Relaxed surfaces of BiOBr (P4/nmm)

Miller indices refer to the conventional cell with roughly a = 3.9 Å, c = 7.9 Å. A slab's termination, or an adsorbate's site, needn't be the most stable one. Unless it was free, the lattice is the bulk crystal's, which may come from another functional.

A (001) slab (6 Bi, 6 Br and 6 O atoms), relaxed in r2SCAN+rVV10 with the first 6 atoms held:
18
Lattice="3.8869 0 0 0 3.8869 0 0 0 35.8355" pbc="T T F"
Br 2.915 2.915 15.16
Bi 0.972 0.972 16.679
O 2.915 0.972 17.918
O 0.972 2.915 17.918
Bi 2.915 2.915 19.156
Br 0.972 0.972 20.675
Br 2.915 2.915 6.879
Bi 0.972 0.972 8.475
O 2.915 0.972 9.731
O 0.972 2.915 9.731
Bi 2.915 2.915 10.987
Br 0.972 0.972 12.554
Br 2.915 2.915 23.281
Bi 0.972 0.972 24.849
O 2.915 0.972 26.105
O 0.972 2.915 26.105
Bi 2.915 2.915 27.361
Br 0.972 0.972 28.956
